Relaxed structures: amorphous B34Si31N19H16 at 2.204 g/cm³

A learned potential made each cell by melting and quenching, and DFT then relaxed it at 0 K.

A cell of the glass, at a fixed density (B38H18N22Si35), relaxed in r2SCAN+rVV10:
113
Lattice="10.9025 0 0 0 10.9025 0 0 0 10.9025" pbc="T T T"
Si 8.658 3.928 0.04
N 5.696 1.138 0.083
B 10.642 1.091 0.126
N 2.453 4.326 0.161
H 10.891 10.818 0.215
Si 9.481 7.901 0.255
B 7.852 10.05 0.334
B 2.663 9.131 0.418
N 8.087 2.416 0.493
B 7.054 1.358 0.578
B 9.027 1.297 0.694
Si 3.067 2.801 0.742
Si 1.444 5.522 0.914
N 3.846 9.828 0.895
N 7.969 0.333 1.07
Si 1.217 1.61 1.497
Si 10.196 4.847 1.522
Si 2.289 7.639 1.792
Si 5.069 3.389 1.947
H 7.109 6.479 2.095
B 9.289 7.748 2.329
H 5.839 9.428 2.524
Si 4.39 9.675 2.549
H 0.874 7.133 2.745
Si 0.172 3.224 2.836
B 9.539 6.136 2.836
H 10.715 9.756 2.871
Si 4.848 1.302 2.987
B 7.853 6.758 2.991
H 7.787 9.823 3.101
H 7.546 2.727 3.346
B 10.693 7.286 3.292
B 3.239 8.173 3.415
B 10.102 8.878 3.399
B 8.301 8.889 3.627
Si 1.54 0.885 3.734
Si 4.118 4.251 3.765
Si 10.01 1.201 3.881
Si 8.795 3.31 3.919
B 8.687 5.321 4.027
Si 1.727 4.451 4.091
H 5.879 8.095 4.162
Si 3.484 6.408 4.283
B 7.006 7.769 4.329
Si 2.927 9.854 4.488
H 6.278 5.359 4.558
B 7.22 6.088 4.558
B 4.095 2.29 4.702
B 2.344 2.461 4.701
B 10.113 6.233 4.715
B 10.735 7.975 4.817
Si 5.885 1.105 4.955
B 9.541 9.171 5.026
H 0.908 8.154 5.308
B 7.969 8.712 5.402
H 10.393 1.889 5.629
B 8.592 5.86 5.63
H 9.895 10.188 5.564
B 9.19 2.317 5.685
B 7.518 7.13 5.926
B 1.719 3.488 6.003
Si 4.922 3.578 6.005
Si 0.551 5.358 5.995
B 9.322 7.576 5.965
Si 4.46 10.662 6.237
B 3.11 2.383 6.256
Si 7.639 1.264 6.467
Si 3.7 5.946 6.509
Si 8.561 4.139 6.633
H 6.858 7.097 6.911
Si 7.29 9.834 6.872
H 0.093 0.783 7.042
Si 10.789 3.254 6.991
B 3.094 4.02 7.014
H 5.006 6.329 7.092
H 9.749 7.617 7.082
N 5.549 9.568 7.088
B 3.287 1.008 7.331
Si 1.789 6.775 7.49
H 1.355 8.189 7.468
Si 6.597 3.067 7.598
N 2.291 0.263 8.254
Si 0.555 0.425 8.393
B 5.087 9.096 8.379
N 8.09 9.416 8.38
N 3.23 3.769 8.47
Si 4.259 2.377 8.649
N 10.742 9.806 8.835
N 5.676 7.872 8.944
B 10.479 2.825 8.972
H 9.693 4.749 9.045
N 1.887 6.238 9.149
B 2.878 10.228 9.15
B 9.302 9.643 9.156
N 4.333 10.021 9.236
N 10.869 1.598 9.545
N 9.655 3.856 9.528
Si 3.058 5.021 9.616
B 5.638 6.612 9.644
Si 7.225 8.451 9.585
B 0.664 9.016 9.724
N 4.676 5.562 9.988
N 2.052 9.4 10.046
B 7.164 6.154 10.225
N 8.188 7.128 10.219
B 1.042 6.649 10.253
N 0.141 7.772 10.326
B 4.835 2.289 10.545
N 7.23 4.801 10.648
N 9.034 9.465 10.599
Si 5.12 10.375 10.719
Si 5.604 4.228 10.757
N 6.598 9.498 10.825

A cell of the glass, at a fixed density (B39H18N21Si35), relaxed in r2SCAN+rVV10:
113
Lattice="10.8957 0 0 0 10.8957 0 0 0 10.8957" pbc="T T T"
Si 10.868 8.344 0.044
Si 4.77 7.193 0.127
Si 0.299 2.338 0.432
Si 1.754 10.59 0.422
Si 9.517 6.685 0.738
B 8.564 2.142 0.901
B 3.564 1.451 1.017
N 0.721 9.462 1.123
N 9.878 1.654 1.308
Si 5.986 2.642 1.263
Si 6.397 5.78 1.27
Si 1.061 6.227 1.262
H 4.454 10.052 1.283
N 2.452 0.702 1.6
N 7.399 1.656 1.608
N 1.269 3.081 1.662
N 4.525 2.032 1.902
Si 4.159 8.733 1.903
N 6.185 4.213 1.96
B 1.651 4.422 1.969
B 7.96 6.724 1.994
Si 1.721 8.344 2.198
B 7.558 0.42 2.367
H 6.611 10.615 2.531
B 9.983 0.885 2.579
Si 1.692 1.749 2.713
H 2.529 4.583 2.775
N 8.855 0.021 2.92
B 4.178 2.501 3.225
N 0.274 1.065 3.44
B 6.221 4.028 3.425
B 7.721 7.822 3.38
Si 8.47 5.694 3.576
H 4.843 6.107 3.568
N 2.867 2.304 3.767
B 4.739 8.65 3.828
Si 9.018 9.328 3.785
N 5.139 3.253 4.012
Si 0.278 8.364 4.037
H 3.203 10.493 3.958
N 7.27 4.562 4.263
B 4.985 6.99 4.366
H 8.282 7.139 4.403
H 2.532 7.419 4.376
B 6.315 8.055 4.351
Si 10.647 6.087 4.499
H 6.189 10.761 4.58
B 3.822 9.794 4.703
B 3.477 7.917 4.921
B 5.591 9.845 5.035
B 2.566 2.837 5.077
Si 0.452 0.662 5.154
H 7.665 1.164 5.28
B 4.968 3.11 5.452
Si 1.226 4.506 5.479
H 1.577 1.664 5.565
B 7.187 4.206 5.677
B 6.053 7.02 5.73
N 3.675 2.734 6.026
H 6.823 6.177 6.02
B 4.397 6.698 5.986
B 6.537 8.658 6.025
Si 0.993 9.457 5.967
H 4.081 5.481 6.143
B 2.927 9.275 6.133
N 6.149 3.36 6.247
Si 8.499 8.923 6.221
B 4.129 10.495 6.341
B 7.822 1.149 6.46
Si 9.75 6.876 6.528
B 3.378 7.745 6.743
Si 10.032 1.396 6.886
H 8.129 2.279 6.865
Si 10.405 3.707 6.94
Si 8.46 5.018 6.978
Si 2.488 5.963 6.951
B 5.64 9.754 6.954
Si 3.684 1.415 7.178
B 5.257 7.873 7.206
B 8.641 10.761 7.318
B 3.982 9.227 7.51
B 6.951 0.184 7.597
Si 6.45 2.345 7.672
N 2.292 1.316 8.249
Si 0.262 9.276 8.229
N 4.857 2.008 8.311
B 9.097 9.401 8.277
Si 0.704 0.608 8.46
H 3.634 9.451 8.623
Si 10.74 6.542 8.677
Si 0.599 4.236 8.867
Si 2.749 4.871 8.941
B 6.415 10.065 8.884
Si 7.545 5.694 9.045
Si 6.152 7.605 9.015
B 8.013 10.681 8.971
B 7.754 8.999 9.313
B 1.085 7.924 9.387
H 5.484 10.332 9.575
B 2.441 1.427 9.659
B 4.739 2.138 9.731
Si 7.097 3.47 9.656
H 8.398 0.559 9.802
B 9.337 5.696 9.908
N 10.776 3.51 10.24
N 1.072 1.047 10.29
Si 2.497 6.762 10.293
B 9.469 4.093 10.372
H 2.757 9.989 10.431
N 3.586 1.63 10.464
N 5.762 2.781 10.486
H 7.915 8.653 10.457
N 8.4 3.203 10.792

A cell of the glass, at a fixed density (B38H18N22Si35), relaxed in r2SCAN+rVV10:
113
Lattice="10.9025 0 0 0 10.9025 0 0 0 10.9025" pbc="T T T"
Si 1.229 5.973 0.089
Si 6.15 1.888 0.599
Si 8.635 5.234 0.557
Si 6.096 8.183 0.63
Si 1.277 3.689 0.743
B 3.197 3.389 0.757
B 5.524 5.141 0.832
Si 3.215 0.202 0.932
Si 0.287 7.981 0.913
H 9.84 5.77 1.259
H 3.518 6.763 1.339
Si 5.509 10.549 1.346
Si 9.04 1.522 1.601
B 5.919 3.582 1.702
B 4.265 4.245 1.691
B 7.028 4.999 1.747
B 4.352 6.043 1.828
B 6.028 6.517 1.873
Si 8.918 10.12 1.951
Si 10.681 3 2.509
B 10.431 8.843 2.57
H 0.525 9.792 2.664
N 6.021 10.244 2.993
B 4.931 3.556 3.193
B 6.747 4.009 3.206
B 4.032 5.102 3.225
Si 2.721 0.342 3.251
B 6.82 5.816 3.327
B 7.426 10.062 3.294
Si 8.452 2.9 3.446
B 5.153 6.441 3.379
H 0.523 6.32 3.507
H 2.337 7.817 3.631
N 3.622 9.779 3.639
H 2.976 5.218 3.712
B 0.917 10.425 3.816
H 7.723 6.358 3.894
N 10.253 8.219 3.94
N 0.599 2.481 3.981
H 4.885 7.407 4.019
B 5.016 9.864 3.962
B 5.519 4.9 4.142
Si 3.621 2.323 4.256
B 0.117 7.104 4.308
B 2.728 8.787 4.259
H 1.425 9.364 4.285
B 1.758 3.235 4.439
N 7.879 9.82 4.636
N 10.646 10.819 4.627
Si 9.569 9.483 4.945
N 9.028 2.225 4.995
Si 10.617 1.553 5.186
N 1.574 4.471 5.166
H 5.392 4.731 5.281
N 5.487 9.643 5.315
H 6.929 1.717 5.72
N 2.906 8.579 5.722
B 6.883 9.79 5.703
B 0.481 5.115 5.849
N 0.441 6.683 5.816
B 7.902 2.402 5.889
B 2.618 4.649 6.208
H 7.044 7.462 6.306
N 3.272 5.9 6.394
Si 2.19 7.243 6.487
N 9.695 8.843 6.517
Si 4.363 9.098 6.464
Si 3.87 2.397 6.744
B 7.32 6.387 6.734
N 0.438 1.625 6.814
N 7.817 3.51 6.791
H 5.032 7.605 6.759
N 10.712 4.367 6.858
Si 9.985 7.237 6.946
B 6.455 3.994 7.047
N 6.258 5.446 7.039
N 8.705 6.087 6.978
N 2.63 3.575 7.173
N 5.432 3.007 7.26
Si 4.715 6.165 7.33
B 7.401 9.957 7.252
H 8.841 1.273 7.544
H 5.947 2.147 7.461
Si 0.944 3.17 7.503
Si 9.082 4.457 7.516
B 8.936 9.53 7.587
B 8.481 0.233 8.007
N 2.091 7.762 8.108
Si 0.834 0.762 8.39
Si 3.229 0.917 8.53
N 10.616 7.418 8.5
B 0.821 8.38 8.478
Si 4.473 9.86 8.673
Si 6.663 10.604 8.888
B 9.586 10.195 9.099
B 4.542 6.499 9.219
B 0.48 9.881 9.215
H 5.99 4.474 9.392
B 8.359 0.471 9.714
Si 0.399 2.724 9.7
B 5.983 7.078 9.72
Si 2.752 7.344 9.719
Si 9.14 3.59 9.794
H 0.307 5.718 9.842
B 4.713 8.157 9.762
Si 9.859 8.306 9.789
B 5.553 5.351 10.08
Si 7.85 7.018 10.12
H 7.125 2.472 10.308
Si 3.975 2.009 10.471
B 8.245 1.9 10.613
Si 1.778 9.48 10.785
Si 8.033 9.596 10.802

A cell of the glass, at a fixed density (B39H18N21Si35), relaxed in r2SCAN+rVV10:
113
Lattice="10.8957 0 0 0 10.8957 0 0 0 10.8957" pbc="T T T"
Si 2.355 7.374 0.196
H 10.773 9.162 0.3
N 2.119 0.009 0.475
N 6.148 1.854 0.516
B 0.095 5.258 0.521
B 5.071 0.973 0.592
B 0.877 0.775 0.66
Si 8.513 6.894 0.91
H 10.212 4.547 1.092
B 1.783 5.512 1.067
B 0.618 6.851 1.118
N 8.69 1.977 1.301
N 4.624 0.322 1.816
Si 3.087 10.397 1.816
Si 7.061 2.261 1.902
Si 5.552 7.213 1.88
N 0.494 1.207 2.004
Si 5.193 4.921 2.235
Si 3.429 8.066 2.171
H 7.202 10.875 2.175
Si 9.85 1.807 2.492
Si 2.8 5.167 2.819
N 6.839 0.641 2.873
B 6.888 3.911 2.904
Si 8.811 4.516 2.905
B 5.367 0.309 3.049
Si 0.486 7.601 2.979
H 0.254 9.075 2.977
B 1.219 0.935 3.218
Si 9.228 6.7 3.232
N 2.35 0.114 3.252
N 10.001 3.332 3.306
H 7.701 8.979 3.377
N 9.19 0.665 3.669
H 4.458 2.947 3.722
B 2.355 7.149 3.782
Si 6.823 7.824 3.792
B 7.801 0.688 4.022
B 2.226 3.973 4.319
N 4.886 10.83 4.34
N 0.571 1.446 4.505
Si 0.349 3.329 4.573
Si 3.218 10.372 4.573
B 10.158 0.585 4.736
B 7.893 6.323 4.719
B 2.983 8.434 4.679
B 3.908 2.994 4.787
Si 6.915 4.5 4.84
B 2.222 5.538 5.151
N 7.307 0.865 5.348
H 3.833 1.962 5.355
B 3.048 6.991 5.427
B 4.969 4.433 5.551
B 4.057 5.746 5.638
H 9.374 1.667 5.71
B 3.205 4.172 5.736
N 10.6 10.492 5.72
H 10.694 6.913 5.759
Si 5.939 10.779 5.762
Si 6.184 8.511 5.937
N 2.586 0.118 6.021
Si 1.03 0.684 6.03
B 8.388 1.239 6.331
B 10.571 3.935 6.339
Si 8.573 3.914 6.517
Si 0.559 5.826 6.462
Si 7.976 7.142 6.618
Si 3.967 8.355 6.676
B 9.772 10.087 6.849
H 8.057 2.349 7.03
N 5.04 0.37 7.239
N 8.796 0.155 7.253
Si 3.425 10.526 7.428
N 0.821 1.599 7.468
Si 5.269 5.026 7.547
B 0.054 2.843 7.599
Si 2.694 3.787 7.71
Si 9.47 8.412 8.014
Si 7.521 5.331 8.08
B 5.783 1.019 8.23
H 5.465 2.346 8.235
B 1.014 6.371 8.383
Si 4.284 6.959 8.461
B 1.101 0.83 8.701
H 10.557 2.985 8.718
N 2.363 0.065 8.787
Si 8.344 0.055 8.881
Si 4.504 3.297 9.021
N 6.846 0.905 9.077
H 10.034 4.775 9.136
B 1.807 5.006 9.072
B 2.535 6.579 9.197
B 10.725 7.328 9.198
N 8.352 9.255 9.155
H 6.994 3.121 9.64
B 0.04 5.398 9.597
H 0.689 8.317 9.561
N 9.463 0.841 9.975
B 0.012 0.865 10.068
B 2.709 10.486 10.115
B 7.078 2.009 10.162
H 3.595 9.667 10.178
Si 5.496 7.708 10.347
Si 6.977 5.788 10.362
H 4.487 0.709 10.469
B 2.841 5.37 10.467
Si 7.565 8.506 10.453
B 1.378 4.385 10.656
B 8.594 1.657 10.809
H 1.4 3.195 10.815
Si 4.768 4.698 10.843
B 10.242 6.707 10.805
B 0.312 8.126 10.788

A cell of the glass, at a fixed density (B39H19N22Si36), relaxed in r2SCAN+rVV10:
116
Lattice="10.9862 0 0 0 10.9862 0 0 0 10.9862" pbc="T T T"
N 5.368 5.717 0.024
H 1.849 7.146 0.027
N 3.27 3.808 0.503
N 8.331 6.082 0.514
B 3.205 0.774 0.554
Si 3.717 5.469 0.615
Si 6.697 6.687 0.569
B 4.788 1.357 0.726
Si 0.306 2.184 0.945
Si 10.774 4.44 0.889
H 4.735 9.738 1.046
B 3.523 2.587 1.326
H 5.99 3.416 1.546
B 9.004 5.191 1.55
Si 0.645 9.543 1.473
B 1.975 1.458 1.595
B 4.352 10.74 1.566
Si 9.218 1.528 1.731
B 2.301 10.775 1.736
H 6.939 0.522 1.904
B 5.299 2.527 1.918
B 5.828 0.902 2.078
N 3.344 6.156 2.137
Si 8.673 8.616 2.144
N 6.195 7.119 2.22
Si 10.774 7.532 2.542
Si 8.422 3.528 2.642
H 4.105 8.55 2.604
Si 9.843 10.53 2.725
Si 4.539 7.184 2.814
B 2.479 2.452 2.926
Si 1.716 6.07 2.919
B 4.061 2.922 3.143
Si 1.007 3.831 3.076
B 2.015 0.767 3.158
B 9.129 5.481 3.222
B 7.151 7.726 3.154
B 3.326 10.643 3.179
B 4.927 0.068 3.291
H 7.185 3.511 3.444
B 5.296 1.773 3.464
H 4.203 3.981 3.678
H 8.207 5.998 3.804
H 1.066 0.592 3.851
H 3.074 9.628 3.91
H 5.588 10.299 3.931
B 3.59 1.296 3.998
Si 10.027 4.062 4.324
H 6.105 2.165 4.363
N 4.57 6.985 4.518
N 6.904 7.935 4.628
Si 10.4 7.928 4.919
Si 10.105 10.253 5.035
H 5.842 5.177 5.083
Si 1.649 7.131 5.081
B 5.505 7.987 5.06
B 4.802 5.745 5.282
Si 3.117 8.923 5.583
Si 8.13 7.946 5.865
N 4.893 8.984 5.893
Si 3.549 1.185 6.016
N 8.011 1.616 6.013
Si 6.392 1.992 6.091
Si 9.32 2.842 6.263
N 3.955 5.295 6.314
Si 8.221 10.849 6.317
N 5.236 0.806 6.401
B 0.183 0.245 6.481
B 0.044 1.959 6.711
Si 5.865 10.234 6.699
N 3.247 2.687 6.782
Si 2.234 5.658 6.75
Si 2.07 10.547 6.782
N 6.079 3.424 6.911
Si 1.572 3.276 7.065
Si 4.406 3.865 7.185
N 8.6 4 7.418
N 7.365 7.63 7.433
B 7.164 4.205 7.561
H 9.738 9.286 7.605
B 9.706 10.472 7.601
H 10.944 8.163 7.712
B 10.597 0.847 7.997
B 7.745 6.404 8.168
B 9.47 4.799 8.347
N 6.74 5.341 8.363
N 5.925 9.843 8.407
B 1.948 6.841 8.507
Si 2.337 9.086 8.62
N 9.032 6.142 8.704
B 0.641 8.058 8.687
Si 6.197 8.201 8.724
H 6.545 0.981 8.777
N 4.835 7.155 8.75
N 4.249 4.284 8.856
B 3.484 7.516 8.862
B 1.273 3.613 8.983
B 1.242 5.389 9.233
B 6.663 10.838 9.163
B 10.822 4.437 9.277
Si 5.311 5.558 9.268
B 10.204 10.892 9.332
B 10.509 1.474 9.549
H 7.879 2.216 9.929
Si 2.874 3.996 9.854
B 0.083 2.949 10.09
Si 10.662 9.062 10.216
N 7.61 10.616 10.227
B 2.282 6.286 10.25
Si 9.548 6.669 10.307
N 6.91 7.949 10.294
H 2.933 0.6 10.383
Si 8.613 1.064 10.512
H 5.315 1.47 10.647
B 0.351 5.792 10.617
Si 8.14 9.064 10.872
